Relaxed point defects in MoGeFe (F-43m)

Each is one defect in a periodic cell, named by the atoms that it adds and removes. Nearby atoms may have rearranged, and its site needn't be the most stable one. Unless it was free, the lattice is the bulk crystal's, which may come from another functional.

Ge in place of one Mo atom (Fe36Ge37Mo35, charge -2), relaxed in r2SCAN:
108
Lattice="0 -5.5808 11.1616 11.1616 0 5.5808 -5.5808 11.1616 0" pbc="T T T"
Fe 1.425 1.429 1.425
Fe -1.392 4.19 1.392
Ge -0.001 -0.002 2.781
Mo 2.783 0.004 2.781
Ge 5.578 0.004 2.791
Mo 0.012 2.783 2.783
Ge 2.802 2.803 2.804
Mo -2.787 5.578 2.786
Ge 0.002 5.578 2.792
Mo 2.798 5.586 2.797
Ge -2.792 8.37 2.79
Mo 0.001 8.373 2.792
Fe 1.392 -1.393 4.187
Fe -1.391 1.395 4.182
Fe 4.191 1.407 4.194
Fe 1.405 4.197 4.193
Fe -1.397 6.978 4.185
Fe 4.185 6.984 4.186
Fe 1.388 9.772 4.188
Mo 0.002 -0.004 5.58
Ge 2.791 0 5.576
Mo 5.578 -0.001 5.581
Ge 8.376 0 5.582
Mo -2.782 2.785 5.574
Ge 0.006 2.789 5.571
Mo 2.797 2.791 5.585
Ge 5.59 2.795 5.583
Mo 8.383 2.782 5.573
Ge -2.789 5.577 5.582
Mo 0.003 5.577 5.581
Ge 2.793 5.59 5.588
Mo 5.585 5.577 5.581
Mo -2.796 8.368 5.582
Ge 0 8.368 5.582
Mo 2.799 8.381 5.589
Ge 5.581 8.375 5.582
Fe 4.178 -1.397 6.978
Fe 1.398 1.395 6.975
Fe 6.976 1.395 6.976
Fe -1.389 4.176 6.968
Fe 4.187 4.186 6.98
Fe -4.19 6.974 6.973
Fe 1.386 6.97 6.986
Fe 6.977 6.974 6.974
Fe 4.155 9.735 7.006
Mo -0.007 -2.801 8.378
Ge 2.785 -2.795 8.372
Ge 0.001 -0.008 8.366
Mo 2.79 -0.005 8.374
Ge 5.583 -0.003 8.371
Mo 8.378 -0.009 8.361
Ge -2.778 2.778 8.357
Mo 0.004 2.784 8.368
Ge 2.792 2.786 8.372
Mo 5.585 2.787 8.372
Ge 8.375 2.788 8.366
Mo -2.798 5.571 8.378
Ge -0.01 5.573 8.372
Mo 2.789 5.574 8.376
Ge 5.58 5.584 8.371
Mo -0.006 8.363 8.375
Ge 2.776 8.356 8.381
Mo 5.575 8.377 8.363
Fe -4.156 4.155 9.735
Fe 1.394 -1.393 9.766
Fe 6.966 -1.403 9.77
Fe -1.388 1.392 9.757
Fe 4.187 1.394 9.766
Fe 1.395 4.183 9.767
Fe 6.979 4.183 9.76
Fe -1.4 6.974 9.767
Fe 4.177 6.968 9.771
Ge 8.368 -0.003 11.148
Ge 0.002 -5.576 11.163
Ge 0 -2.795 11.16
Mo 2.783 -2.802 11.172
Ge 5.568 -2.788 11.162
Mo 8.366 -2.794 11.161
Ge -2.788 0.001 11.157
Mo 0.004 0.002 11.163
Ge 2.791 -0.005 11.163
Mo 5.581 -0.003 11.164
Mo -2.798 2.798 11.156
Ge -0.006 2.789 11.161
Mo 2.795 2.789 11.164
Ge 5.583 2.789 11.165
Ge -2.8 5.578 11.16
Mo 0.001 5.579 11.166
Ge 2.784 5.578 11.168
Mo 5.581 5.578 11.158
Ge 5.575 8.368 11.158
Fe 9.759 -1.389 12.548
Fe 6.985 1.394 12.547
Fe 6.966 -4.177 12.552
Fe 4.19 -1.383 12.565
Fe 1.398 1.402 12.559
Fe -1.394 4.19 12.558
Fe 4.186 4.187 12.554
Ge 8.359 -2.779 13.937
Ge 5.584 0.012 13.95
Mo 8.375 -0.001 13.948
Mo 5.583 -2.785 13.955
Ge 2.789 2.796 13.953
Mo 5.59 2.798 13.961
Mo 2.8 5.584 13.964
Ge 5.58 5.578 13.955
Fe 9.736 -4.156 15.317
Fe 6.973 -1.385 15.34
